Relaxed structures from a DFT study of K on C's site in SiC (P63mc)

They can include metastable forms and reference structures, such as a clean host or a free molecule. Learned potentials proposed many of the starting structures, and made any amorphous part.

A periodic cell (C91KSi92, charge +1, atomic moments summing to 0.8 μB), relaxed in r2SCAN:
184
Lattice="1.5389 7.9964 10.0772 10.7724 7.9964 0 -9.2335 10.6619 0" pbc="T T T"
Si 3.079 5.334 0
Si 6.152 5.338 0.002
Si -4.615 7.998 0.006
Si -1.543 7.989 0.009
Si 1.541 7.991 0.009
Si 4.614 8.001 0.003
Si -3.078 10.662 0.007
Si -0.001 10.658 0.004
Si 3.075 10.662 0.003
Si -4.619 13.33 0.001
Si -1.542 13.328 0.003
Si 4.622 13.328 0.002
Si -0.002 1.777 1.738
C 1.581 2.689 1.873
C -0.001 5.329 1.884
C 3.083 5.334 1.888
C -4.62 7.998 1.891
C -1.543 7.993 1.894
C 1.54 7.994 1.893
C 4.619 7.998 1.89
C 7.696 7.998 1.881
C -6.159 10.664 1.886
C -3.082 10.66 1.892
C -0.003 10.658 1.887
C 3.075 10.661 1.886
C 6.15 10.662 1.884
C 9.189 10.687 1.87
C -4.613 13.328 1.888
C -1.539 13.326 1.887
C 1.537 13.322 1.88
C 4.614 13.325 1.884
C 7.689 13.328 1.885
C -3.072 15.999 1.886
C -0.001 15.988 1.883
C 3.076 15.989 1.885
C 1.538 18.609 1.872
Si -1.545 4.456 2.504
Si 1.544 4.456 2.506
Si -3.084 7.11 2.52
Si -0.001 7.11 2.519
Si 3.081 7.112 2.519
Si 6.156 7.109 2.519
Si -4.617 9.772 2.523
Si -1.541 9.772 2.519
Si 1.536 9.773 2.518
Si 4.609 9.774 2.516
Si 7.679 9.771 2.503
Si -6.141 12.437 2.508
Si -3.072 12.436 2.519
Si -0.001 12.435 2.515
Si 3.075 12.436 2.514
Si 6.147 12.441 2.511
Si -4.606 15.108 2.511
Si -1.54 15.099 2.517
Si 1.538 15.094 2.508
Si 4.617 15.099 2.515
Si -0.01 17.758 2.505
Si 3.086 17.758 2.507
C 1.53 4.483 4.394
C -0.002 7.107 4.413
C 3.086 7.125 4.411
C 7.663 9.749 4.394
C -4.624 9.776 4.416
C -1.543 9.77 4.41
C 1.529 9.773 4.409
C 4.597 9.774 4.41
C -6.121 12.416 4.397
C -3.058 12.429 4.411
C 0.001 12.431 4.408
C 3.074 12.433 4.408
C 6.136 12.446 4.401
C 9.236 12.48 4.395
C -4.592 15.116 4.4
C -1.545 15.087 4.41
C 1.539 15.078 4.398
C 4.624 15.089 4.409
C 7.683 15.122 4.412
C -3.072 17.775 4.414
C -0.039 17.756 4.394
C 3.114 17.753 4.396
K 1.546 20.435 4.402
Si -0.002 5.346 5.047
Si -1.544 7.999 5.032
Si 1.538 8 5.031
Si 4.621 8.004 5.034
Si -3.078 10.655 5.034
Si -0.007 10.658 5.03
Si 3.062 10.66 5.031
Si 6.106 10.676 5.047
Si -4.562 13.342 5.05
Si -1.531 13.316 5.035
Si 1.537 13.311 5.03
Si 4.605 13.322 5.034
Si -6.114 16.025 5.048
Si -3.064 15.998 5.038
Si 6.147 15.998 5.039
Si 7.652 13.364 5.05
Si -0.007 15.94 5.052
Si 3.086 15.941 5.051
Si -1.548 18.653 5.053
Si 4.626 18.654 5.053
Si 8.605 11.025 5.305
Si -7.059 13.698 5.308
Si 1.536 17.926 5.309
C 1.536 7.996 6.918
C -3.083 10.656 6.919
C -0.008 10.662 6.917
C 3.071 10.661 6.919
C 6.134 10.656 6.938
C -4.588 13.321 6.943
C -1.537 13.323 6.92
C 1.538 13.327 6.918
C 4.617 13.324 6.922
C 10.769 13.328 6.923
C 7.685 13.354 6.943
C -6.146 16.017 6.939
C -3.077 15.996 6.928
C -0.018 15.973 6.946
C 3.094 15.974 6.945
C 6.151 15.998 6.926
C 9.229 15.992 6.915
C -4.61 18.661 6.917
C -1.539 18.658 6.933
C 4.617 18.659 6.931
C 1.537 18.662 6.983
C 0.006 21.32 6.98
C 3.072 21.323 6.981
Si -0.008 8.883 7.535
Si 3.082 8.881 7.537
Si -1.55 11.55 7.543
Si 1.532 11.553 7.537
Si 4.606 11.552 7.553
Si 7.655 11.575 7.585
Si -3.06 14.219 7.566
Si -0.004 14.199 7.564
Si 3.08 14.201 7.565
Si 6.143 14.229 7.567
Si 9.229 14.227 7.56
Si 1.537 16.833 7.591
Si -7.692 16.885 7.551
Si -4.609 16.894 7.563
Si -1.543 16.875 7.571
Si 4.62 16.877 7.569
Si 7.693 16.88 7.552
Si -3.085 19.547 7.565
Si -0.012 19.539 7.577
Si 3.089 19.54 7.574
Si 6.166 19.544 7.565
Si 1.539 22.228 7.573
Si 4.66 22.236 7.584
C 3.094 8.874 9.425
C -1.559 11.557 9.431
C 1.534 11.566 9.425
C 4.625 11.56 9.438
C 7.689 16.882 9.447
C 10.754 16.871 9.424
C 3.077 24.861 9.435
C -3.074 14.222 9.456
C -0.003 14.211 9.455
C 3.078 14.213 9.456
C 6.151 14.222 9.457
C 9.232 14.214 9.45
C -4.61 16.883 9.455
C -1.538 16.883 9.461
C 1.537 16.869 9.475
C 4.614 16.883 9.458
C -3.074 19.549 9.455
C -0.002 19.546 9.459
C 3.076 19.545 9.454
C 6.151 19.547 9.454
C -1.547 22.219 9.47
C 1.537 22.211 9.455
C 4.627 22.216 9.467
Si 1.537 7.984 10.018
Si -0.018 10.668 10.016
Si 3.085 10.668 10.019
Si -1.543 13.327 10.073
Si 1.537 13.331 10.068
Si 9.224 15.991 10.063
Si -4.61 18.657 10.069
Si 7.688 18.657 10.071
Si 3.08 21.323 10.075
Si 1.536 23.987 10.073
Si 4.622 23.991 10.076

A periodic cell (C91KSi92, charge +3), relaxed in r2SCAN:
184
Lattice="1.5389 7.9964 10.0772 10.7724 7.9964 0 -9.2335 10.6619 0" pbc="T T T"
Si 6.153 5.34 0.002
Si -4.615 7.997 0
Si -1.544 7.992 0.006
Si 1.542 7.992 0.007
Si -3.08 10.657 0.003
Si -0.003 10.658 0.003
Si 3.075 10.659 0.003
Si -4.612 13.325 0.001
Si -1.54 13.325 0
Si 1.539 13.325 0
Si 4.622 13.323 0.003
Si 3.086 15.989 0.002
C 1.554 2.674 1.866
C -0.001 5.33 1.886
C 3.078 5.329 1.885
C -4.62 7.995 1.885
C -1.541 7.992 1.89
C 1.541 7.992 1.891
C 4.618 7.998 1.885
C 7.693 7.995 1.882
Si 10.77 9.774 1.87
C -6.157 10.662 1.884
C -3.079 10.662 1.888
C -0.002 10.66 1.886
C 3.074 10.661 1.887
C 6.156 10.662 1.882
C 9.215 10.672 1.864
C -4.619 13.33 1.887
C -1.538 13.327 1.883
C 1.539 13.325 1.883
C 4.616 13.325 1.885
C 7.691 13.325 1.884
C -3.077 15.995 1.888
C 0.001 15.991 1.886
C 3.077 15.993 1.887
C 1.538 18.64 1.866
Si -1.542 4.465 2.501
Si 1.539 4.465 2.501
Si -3.082 7.113 2.514
Si 0 7.114 2.518
Si 3.083 7.113 2.515
Si 6.149 7.106 2.518
Si -4.612 9.768 2.516
Si -1.54 9.771 2.516
Si 1.535 9.772 2.516
Si 4.61 9.773 2.512
Si 7.674 9.762 2.5
Si -6.137 12.427 2.502
Si -3.072 12.436 2.513
Si 0.001 12.436 2.515
Si 3.077 12.436 2.516
Si 6.149 12.44 2.511
Si -4.611 15.109 2.513
Si -1.543 15.098 2.515
Si 1.539 15.095 2.512
Si 4.621 15.098 2.515
Si -0.021 17.758 2.501
Si 3.096 17.758 2.503
C 1.534 4.475 4.396
C -0.001 7.109 4.411
C 3.086 7.129 4.408
C -4.62 9.776 4.409
C -1.542 9.771 4.409
C 1.53 9.77 4.409
C 4.596 9.772 4.406
C 7.669 9.754 4.396
C -6.129 12.42 4.399
C -3.06 12.429 4.406
C 0.001 12.431 4.409
C 3.075 12.433 4.41
C 6.14 12.444 4.406
C 9.236 12.475 4.397
C -4.601 15.114 4.407
C -1.548 15.084 4.409
C 1.54 15.082 4.406
C 4.629 15.09 4.41
C 7.686 15.125 4.408
C -3.076 17.773 4.411
C -0.032 17.755 4.398
C 3.108 17.758 4.399
K 1.533 20.428 4.509
Si -1.54 8.002 5.035
Si 1.538 8.001 5.033
Si 4.622 8.006 5.037
Si -3.077 10.654 5.036
Si -0.006 10.658 5.029
Si 3.06 10.659 5.03
Si 6.092 10.673 5.043
Si -4.55 13.338 5.048
Si -1.53 13.313 5.036
Si 1.537 13.307 5.036
Si 4.605 13.321 5.037
Si 7.649 13.379 5.045
Si -0.019 15.927 5.047
Si 3.097 15.93 5.048
Si -6.111 16.042 5.044
Si -3.066 15.998 5.041
Si 6.15 16.001 5.041
Si -0.001 5.353 5.052
Si -1.555 18.649 5.056
Si 4.634 18.649 5.057
Si 8.616 11.02 5.291
Si -7.082 13.683 5.289
Si 1.538 17.942 5.294
C 1.539 7.996 6.921
C -3.083 10.658 6.921
C -0.006 10.662 6.919
C 3.071 10.662 6.92
C 6.139 10.657 6.932
C -4.597 13.321 6.936
C -1.537 13.324 6.922
C 1.54 13.326 6.925
C 4.617 13.324 6.924
C 7.688 13.347 6.936
C 10.771 13.328 6.926
C -6.147 16.01 6.933
C -3.076 15.992 6.926
C -0.013 15.975 6.938
C 3.09 15.977 6.938
C 6.152 15.996 6.925
C 9.23 15.993 6.921
C -4.611 18.661 6.922
C -1.539 18.656 6.929
C 4.613 18.658 6.93
C 1.536 18.657 6.963
C 0.001 21.323 6.961
C 3.077 21.323 6.96
Si -0.006 8.885 7.531
Si 3.081 8.885 7.533
Si -1.549 11.55 7.538
Si 1.533 11.551 7.533
Si 4.607 11.553 7.545
Si -7.691 16.885 7.547
Si 7.651 11.578 7.591
Si -3.064 14.216 7.563
Si -0.003 14.2 7.563
Si 3.081 14.201 7.563
Si 6.145 14.227 7.563
Si 9.229 14.226 7.561
Si 1.538 16.826 7.595
Si -4.604 16.891 7.561
Si -1.544 16.873 7.566
Si 4.621 16.875 7.568
Si 7.691 16.881 7.554
Si -3.083 19.546 7.564
Si -0.017 19.538 7.574
Si 3.09 19.537 7.574
Si 6.162 19.542 7.564
Si 1.538 22.229 7.569
Si 4.663 22.236 7.591
C 3.081 8.883 9.435
C -1.561 11.562 9.436
C 1.537 11.553 9.436
C 4.633 11.562 9.44
C 7.694 16.882 9.449
C 10.768 16.881 9.434
C 1.538 22.211 9.45
C 3.078 24.855 9.44
C -3.079 14.219 9.453
C -0.001 14.211 9.454
C 3.077 14.211 9.454
C 6.153 14.219 9.453
C 9.236 14.216 9.451
C -4.616 16.882 9.452
C -1.539 16.88 9.454
C 1.538 16.87 9.47
C 4.614 16.88 9.456
C -3.077 19.549 9.453
C -0.003 19.545 9.454
C 3.075 19.544 9.453
C 6.15 19.545 9.452
C -1.545 22.221 9.467
C 4.624 22.214 9.464
Si 1.537 7.963 9.987
Si -0.033 10.681 9.986
Si 3.106 10.679 9.987
Si -1.544 13.337 10.073
Si 1.538 13.335 10.069
Si 4.619 13.337 10.074
Si 6.155 15.994 10.074
Si 9.224 15.99 10.065
Si -4.608 18.653 10.067
Si 7.683 18.656 10.069
Si 1.532 23.982 10.076

A periodic cell (C91KSi92, charge -2, atomic moments summing to 0.4 μB), relaxed in r2SCAN:
184
Lattice="1.5389 7.9964 10.0772 10.7724 7.9964 0 -9.2335 10.6619 0" pbc="T T T"
Si -3.076 5.319 0.001
Si 3.071 5.321 0.005
Si 6.154 5.335 0.005
Si -4.614 7.995 0.011
Si -1.536 7.993 0.001
Si 1.534 7.992 0.004
Si 4.612 7.995 0.006
Si -3.079 10.665 0.015
Si 3.079 10.661 0.01
Si -4.631 13.328 0.007
Si -1.543 13.331 0.009
Si 0.005 15.999 0.006
Si -0.001 1.776 1.691
C 1.596 2.697 1.897
C -0.004 5.325 1.884
C 3.083 5.333 1.891
C -4.624 7.998 1.897
C -1.543 7.99 1.892
C 1.541 7.988 1.894
C 4.62 7.995 1.892
C 7.697 8.001 1.878
C -6.158 10.664 1.879
C -3.08 10.664 1.901
C -0.005 10.655 1.888
C 3.07 10.657 1.895
C 6.146 10.661 1.887
C 9.173 10.695 1.899
C -4.609 13.331 1.892
C -1.538 13.325 1.893
C 1.538 13.318 1.873
C 4.613 13.325 1.885
C 7.685 13.331 1.891
C -3.067 15.997 1.884
C -0.001 15.984 1.89
C 3.08 15.986 1.883
C 1.538 18.591 1.896
Si -1.551 4.449 2.514
Si 1.543 4.448 2.52
Si -3.087 7.111 2.52
Si -0.002 7.102 2.52
Si 3.083 7.104 2.533
Si 6.163 7.108 2.52
Si -4.623 9.776 2.525
Si -1.543 9.767 2.521
Si 1.532 9.765 2.522
Si 4.61 9.771 2.519
Si 7.683 9.776 2.512
Si -6.144 12.44 2.52
Si -3.076 12.443 2.536
Si 0.001 12.434 2.517
Si 3.074 12.437 2.515
Si 6.145 12.44 2.514
Si -4.603 15.112 2.52
Si -1.534 15.101 2.534
Si 1.542 15.092 2.51
Si 4.609 15.1 2.528
Si -0.004 17.761 2.518
Si 3.083 17.759 2.517
C 1.507 4.487 4.389
C -0.007 7.109 4.413
C 3.088 7.103 4.421
C 7.655 9.747 4.402
C -4.617 9.773 4.418
C -1.549 9.769 4.412
C 1.528 9.766 4.413
C 4.598 9.768 4.411
C -6.12 12.398 4.392
C -3.071 12.443 4.424
C -0.001 12.426 4.41
C 3.075 12.426 4.41
C 6.131 12.445 4.404
C 9.234 12.489 4.403
C -4.566 15.131 4.393
C -1.519 15.094 4.425
C 1.541 15.052 4.383
C 4.606 15.095 4.42
C 7.675 15.119 4.411
C -3.07 17.774 4.412
C -0.053 17.771 4.388
C 3.131 17.764 4.389
K 1.6 20.4 4.39
Si 0.003 5.343 5.049
Si -1.551 7.995 5.03
Si 1.544 7.985 5.034
Si 4.62 7.989 5.032
Si -3.083 10.669 5.041
Si -0.01 10.656 5.034
Si 3.065 10.655 5.034
Si -1.535 13.323 5.04
Si 1.536 13.31 5.027
Si 4.601 13.329 5.036
Si -3.048 15.994 5.038
Si 6.134 15.996 5.041
Si 4.623 18.655 5.048
Si 6.111 10.676 5.054
Si -4.617 13.369 5.078
Si 7.652 13.355 5.054
Si -6.12 15.959 5.08
Si 0.049 15.978 5.081
Si 3.034 15.978 5.076
Si -1.543 18.649 5.05
Si 8.614 11.02 5.303
Si -7.007 13.727 5.334
Si 1.538 17.865 5.335
C 1.532 7.998 6.917
C -3.08 10.649 6.927
C -0.008 10.659 6.917
C 3.07 10.658 6.917
C 6.131 10.653 6.945
C -1.53 13.313 6.928
C 1.541 13.329 6.913
C 4.616 13.314 6.926
C 10.771 13.329 6.932
C 7.681 13.351 6.947
C -3.076 15.992 6.932
C 6.152 15.994 6.93
C 9.223 15.985 6.91
C -4.602 18.661 6.912
C -1.535 18.655 6.937
C 4.616 18.66 6.937
C -4.56 13.309 6.969
C -6.142 16.05 6.967
C -0.04 15.955 6.972
C 3.119 15.956 6.969
C 1.537 18.684 6.998
C -0.002 21.325 6.989
C 3.052 21.315 6.995
Si -0.014 8.879 7.535
Si 3.086 8.875 7.538
Si 1.532 11.557 7.537
Si 1.538 16.837 7.52
Si 4.656 22.236 7.516
Si -1.546 11.544 7.559
Si 4.603 11.545 7.567
Si 7.654 11.571 7.582
Si -3.053 14.211 7.575
Si -0.006 14.197 7.57
Si 3.086 14.199 7.571
Si 6.14 14.224 7.569
Si 9.228 14.221 7.564
Si -7.686 16.892 7.573
Si -4.605 16.897 7.569
Si -1.544 16.867 7.577
Si 4.619 16.874 7.574
Si 7.691 16.876 7.554
Si -3.081 19.545 7.566
Si -0.003 19.54 7.581
Si 3.079 19.547 7.579
Si 6.167 19.545 7.573
Si 1.542 22.22 7.578
C 3.113 8.862 9.406
C -1.539 11.544 9.444
C 4.609 11.548 9.447
C 1.535 11.587 9.406
C 10.733 16.858 9.404
C 4.63 22.219 9.446
C -3.067 14.218 9.466
C -0.002 14.209 9.463
C 3.076 14.21 9.463
C 6.148 14.215 9.46
C 9.231 14.212 9.453
C -4.604 16.88 9.46
C -1.54 16.887 9.47
C 1.539 16.864 9.454
C 4.616 16.884 9.466
C 7.686 16.878 9.451
C -3.072 19.547 9.458
C -0.002 19.547 9.469
C 3.081 19.541 9.465
C 6.155 19.543 9.464
C -1.552 22.217 9.472
C 1.535 22.215 9.464
C 3.073 24.881 9.451
Si 1.537 8.041 10.056
Si 0.04 10.633 10.055
Si 3.034 10.635 10.057
Si 1.536 13.326 10.07
Si 9.226 15.99 10.063
Si 1.54 18.642 10.074
Si -4.611 18.655 10.068
Si 7.7 18.658 10.073
Si 3.09 21.327 10.065
Si 6.153 21.33 10.074
Si 4.616 23.99 10.07

A periodic cell (C91KSi92, atomic moments summing to 1.3 μB), relaxed in r2SCAN:
184
Lattice="1.5389 7.9964 10.0772 10.7724 7.9964 0 -9.2335 10.6619 0" pbc="T T T"
Si 3.079 5.333 0.002
Si 6.153 5.335 -0.001
Si -4.615 7.998 0.007
Si -1.541 7.99 0.006
Si 1.538 7.992 0.005
Si 4.613 8 0.003
Si -3.077 10.662 0.008
Si -0.001 10.654 0
Si 3.075 10.662 0.004
Si -4.616 13.331 -0.001
Si -1.544 13.329 0
Si -0.002 1.776 1.758
C 1.581 2.689 1.874
C 0 5.328 1.881
C 3.084 5.333 1.889
C -4.62 7.997 1.892
C -1.543 7.992 1.894
C 1.54 7.993 1.892
C 4.62 7.998 1.89
C 7.696 7.997 1.875
C -6.157 10.663 1.881
C -3.082 10.659 1.894
C -0.002 10.656 1.887
C 3.076 10.66 1.888
C 6.15 10.661 1.883
C 9.188 10.686 1.87
C -4.613 13.327 1.888
C -1.539 13.325 1.887
C 1.537 13.32 1.878
C 4.612 13.326 1.88
C 7.689 13.327 1.885
C -3.071 15.999 1.885
C 0 15.988 1.883
C 3.075 15.99 1.885
C 1.538 18.607 1.873
Si -1.544 4.456 2.508
Si 1.544 4.456 2.51
Si -3.085 7.108 2.524
Si -0.001 7.108 2.519
Si 3.082 7.111 2.522
Si 6.157 7.109 2.52
Si -4.618 9.771 2.524
Si -1.541 9.771 2.52
Si 1.537 9.772 2.518
Si 4.611 9.774 2.522
Si 7.68 9.768 2.507
Si -6.141 12.434 2.511
Si -3.073 12.437 2.522
Si -0.001 12.434 2.514
Si 3.075 12.436 2.515
Si 6.144 12.441 2.512
Si -4.604 15.108 2.512
Si -1.538 15.099 2.52
Si 1.538 15.091 2.51
Si 4.614 15.099 2.519
Si -0.012 17.758 2.509
Si 3.088 17.759 2.511
C 1.531 4.485 4.391
C -0.001 7.107 4.413
C 3.087 7.123 4.413
C 7.665 9.742 4.389
C -4.624 9.774 4.416
C -1.544 9.769 4.411
C 1.531 9.772 4.41
C 4.602 9.776 4.413
C -6.122 12.409 4.394
C -3.063 12.432 4.414
C -0.001 12.429 4.409
C 3.073 12.431 4.409
C 6.126 12.45 4.395
C 9.243 12.483 4.388
C -4.585 15.12 4.397
C -1.539 15.087 4.413
C 1.538 15.067 4.394
C 4.617 15.092 4.412
C 7.681 15.116 4.415
C -3.072 17.775 4.414
C -0.045 17.756 4.39
C 3.119 17.759 4.393
K 1.534 20.428 4.444
Si -0.002 5.341 5.043
Si -1.546 7.995 5.031
Si 1.54 7.998 5.031
Si 4.623 8.005 5.034
Si -3.081 10.657 5.034
Si -0.007 10.656 5.03
Si 3.067 10.659 5.032
Si -1.532 13.318 5.035
Si 1.536 13.309 5.029
Si 4.604 13.325 5.033
Si -3.06 15.999 5.037
Si 6.144 15.995 5.038
Si -1.545 18.654 5.05
Si 6.125 10.684 5.055
Si -4.577 13.348 5.056
Si 7.654 13.343 5.057
Si -6.114 16.014 5.052
Si 0.007 15.95 5.059
Si 3.069 15.952 5.059
Si 4.623 18.653 5.051
Si 8.579 11.04 5.316
Si -7.046 13.702 5.312
Si 1.536 17.9 5.318
C 1.537 7.996 6.918
C -3.082 10.653 6.919
C -0.008 10.662 6.918
C 3.068 10.66 6.919
C 6.124 10.65 6.946
C -4.58 13.317 6.949
C -1.536 13.32 6.921
C 1.539 13.327 6.919
C 4.619 13.32 6.923
C 10.77 13.325 6.923
C -6.146 16.023 6.943
C -3.078 15.996 6.928
C 6.15 15.999 6.926
C 9.232 15.993 6.915
C -4.609 18.66 6.918
C -1.536 18.658 6.933
C 4.615 18.659 6.931
C 7.684 13.364 6.95
C -0.027 15.965 6.954
C 3.103 15.966 6.953
C 1.539 18.667 6.987
C 0.011 21.316 6.983
C 3.071 21.319 6.983
Si -0.007 8.883 7.534
Si 3.083 8.88 7.537
Si -1.551 11.549 7.543
Si 1.532 11.553 7.537
Si 7.693 16.877 7.55
Si 4.605 11.548 7.555
Si 7.657 11.574 7.561
Si -3.059 14.217 7.566
Si -0.006 14.199 7.565
Si 3.085 14.2 7.565
Si 6.145 14.231 7.568
Si 9.23 14.226 7.559
Si 1.538 16.833 7.566
Si -7.692 16.883 7.551
Si -4.61 16.895 7.562
Si -1.544 16.874 7.57
Si 4.619 16.875 7.568
Si -3.084 19.547 7.564
Si -0.005 19.542 7.576
Si 3.084 19.541 7.574
Si 6.164 19.543 7.564
Si 1.538 22.219 7.572
Si 4.658 22.233 7.566
C 3.095 8.874 9.426
C -1.558 11.555 9.432
C 1.534 11.565 9.426
C 4.623 11.559 9.441
C 9.234 14.213 9.449
C 7.688 16.881 9.445
C 10.754 16.871 9.423
C 3.076 24.862 9.437
C -3.073 14.222 9.457
C -0.003 14.209 9.457
C 3.078 14.21 9.457
C 6.15 14.222 9.459
C -4.609 16.883 9.454
C -1.539 16.883 9.462
C 1.537 16.866 9.469
C 4.614 16.883 9.459
C -3.072 19.548 9.456
C -0.002 19.545 9.461
C 3.078 19.544 9.456
C 6.151 19.546 9.454
C -1.548 22.22 9.463
C 1.538 22.211 9.455
C 4.626 22.217 9.461
Si 1.538 7.985 10.022
Si -0.016 10.666 10.019
Si 3.084 10.666 10.023
Si -1.543 13.326 10.075
Si 1.537 13.33 10.068
Si 9.224 15.988 10.061
Si -4.607 18.656 10.068
Si 7.686 18.656 10.072
Si 3.081 21.322 10.072
Si 6.158 21.326 10.075
Si 1.536 23.985 10.074
Si 4.622 23.989 10.074

A periodic cell (C91KSi92, charge +2, atomic moments summing to 0.4 μB), relaxed in r2SCAN:
184
Lattice="1.5389 7.9964 10.0772 10.7724 7.9964 0 -9.2335 10.6619 0" pbc="T T T"
Si 6.153 5.338 0.004
Si -4.617 7.996 0.002
Si -1.546 7.991 0.008
Si 1.542 7.991 0.009
Si 4.616 7.997 0
Si -3.08 10.658 0.006
Si -0.002 10.658 0.006
Si 3.077 10.66 0.006
Si -4.62 13.325 0.003
Si -1.54 13.326 0.003
Si 1.54 13.326 0.002
Si 4.622 13.323 0.004
Si -0.002 15.99 0
Si 3.081 15.994 0.002
Si -0.001 1.777 1.726
C 1.58 2.689 1.875
C -0.001 5.326 1.891
C 3.081 5.332 1.889
C -4.621 7.997 1.888
C -1.541 7.991 1.893
C 1.54 7.992 1.894
C 4.62 7.997 1.887
C 7.696 7.997 1.887
C -6.16 10.663 1.889
C -3.08 10.66 1.891
C -0.003 10.659 1.889
C 3.073 10.66 1.89
C 6.151 10.662 1.884
C 9.19 10.686 1.872
C -4.614 13.329 1.891
C -1.538 13.325 1.886
C 1.539 13.324 1.885
C 4.616 13.325 1.887
C 7.689 13.329 1.887
C -3.076 15.994 1.89
C -0.001 15.986 1.888
C 3.079 15.989 1.889
C 1.537 18.61 1.874
Si -1.548 4.454 2.503
Si 1.545 4.453 2.504
Si -3.084 7.112 2.515
Si -0.001 7.108 2.52
Si 3.083 7.112 2.516
Si 6.155 7.107 2.518
Si -4.617 9.771 2.518
Si -1.541 9.77 2.519
Si 1.535 9.771 2.519
Si 4.61 9.773 2.513
Si 7.681 9.772 2.502
Si -6.144 12.437 2.505
Si -3.073 12.436 2.515
Si 0.001 12.435 2.517
Si 3.077 12.436 2.517
Si 6.15 12.438 2.512
Si -4.612 15.108 2.515
Si -1.542 15.097 2.515
Si 1.54 15.097 2.512
Si 4.619 15.098 2.516
Si -0.009 17.757 2.503
Si 3.083 17.759 2.505
C 1.533 4.475 4.404
C -0.001 7.107 4.414
C 3.086 7.127 4.41
C -4.62 9.775 4.413
C -1.542 9.77 4.411
C 1.531 9.77 4.411
C 4.597 9.771 4.408
C 7.668 9.752 4.404
C -6.129 12.417 4.407
C -3.061 12.429 4.409
C 0.002 12.432 4.41
C 3.075 12.434 4.411
C 6.141 12.443 4.408
C 9.237 12.474 4.404
C -4.601 15.112 4.41
C -1.547 15.084 4.41
C 1.54 15.085 4.407
C 4.627 15.09 4.411
C 7.684 15.123 4.409
C -3.074 17.771 4.413
C -0.033 17.755 4.404
C 3.109 17.758 4.406
K 1.532 20.428 4.366
Si -1.542 7.999 5.035
Si 1.538 8 5.036
Si 4.623 8.004 5.037
Si -3.077 10.654 5.039
Si -0.006 10.658 5.033
Si 3.062 10.66 5.034
Si 6.096 10.672 5.046
Si -1.53 13.313 5.039
Si 1.538 13.311 5.036
Si 4.606 13.321 5.04
Si 7.651 13.374 5.048
Si -0.018 15.931 5.05
Si -6.114 16.037 5.047
Si -3.067 15.997 5.042
Si 6.149 16 5.043
Si -0.002 5.351 5.057
Si -4.555 13.336 5.051
Si 3.096 15.935 5.051
Si -1.554 18.648 5.06
Si 4.633 18.648 5.062
Si 8.635 11.008 5.294
Si -7.101 13.671 5.292
Si 1.537 17.964 5.296
C 1.538 7.995 6.921
C -3.082 10.657 6.922
C -0.006 10.661 6.919
C 3.072 10.662 6.92
C 6.139 10.656 6.934
C -4.596 13.321 6.94
C -1.536 13.323 6.923
C 1.539 13.328 6.921
C 4.616 13.324 6.925
C 7.687 13.345 6.939
C 10.77 13.327 6.929
C -6.147 16.009 6.935
C -3.076 15.991 6.928
C -0.013 15.976 6.94
C 3.089 15.977 6.94
C 6.151 15.995 6.928
C 9.228 15.991 6.918
C -4.61 18.659 6.919
C -1.539 18.656 6.934
C 4.614 18.658 6.934
C 1.537 18.66 6.971
C 0.002 21.321 6.969
C 3.075 21.321 6.968
Si -0.008 8.883 7.538
Si 3.083 8.883 7.539
Si -1.547 11.548 7.546
Si 1.533 11.553 7.539
Si 4.606 11.553 7.554
Si 7.65 11.576 7.594
Si -3.063 14.215 7.566
Si -0.002 14.2 7.565
Si 3.08 14.201 7.566
Si 6.144 14.225 7.566
Si 9.229 14.226 7.564
Si 1.538 16.828 7.596
Si -7.692 16.885 7.556
Si -4.605 16.891 7.563
Si -1.544 16.873 7.569
Si 4.62 16.875 7.571
Si 7.692 16.88 7.556
Si -3.084 19.546 7.567
Si -0.016 19.538 7.578
Si 3.09 19.537 7.578
Si 6.164 19.541 7.567
Si 1.538 22.228 7.575
Si 4.662 22.236 7.593
C 3.095 8.875 9.426
C -1.556 11.558 9.434
C 1.537 11.569 9.427
C 4.628 11.559 9.439
C 10.754 16.872 9.426
C 3.077 24.861 9.439
C -3.078 14.218 9.456
C -0.002 14.213 9.456
C 3.078 14.214 9.457
C 6.153 14.218 9.456
C 9.234 14.213 9.454
C -4.614 16.88 9.455
C -1.54 16.881 9.457
C 1.537 16.87 9.473
C 4.614 16.881 9.459
C 7.691 16.88 9.451
C -3.075 19.547 9.457
C -0.002 19.545 9.458
C 3.077 19.545 9.457
C 6.151 19.545 9.455
C -1.546 22.218 9.47
C 1.538 22.211 9.455
C 4.624 22.215 9.467
Si 1.538 7.984 10.018
Si -0.015 10.669 10.015
Si 3.087 10.668 10.018
Si -1.543 13.329 10.073
Si 1.538 13.332 10.07
Si 4.618 13.33 10.075
Si 9.227 15.99 10.066
Si -4.612 18.655 10.069
Si 7.69 18.657 10.07
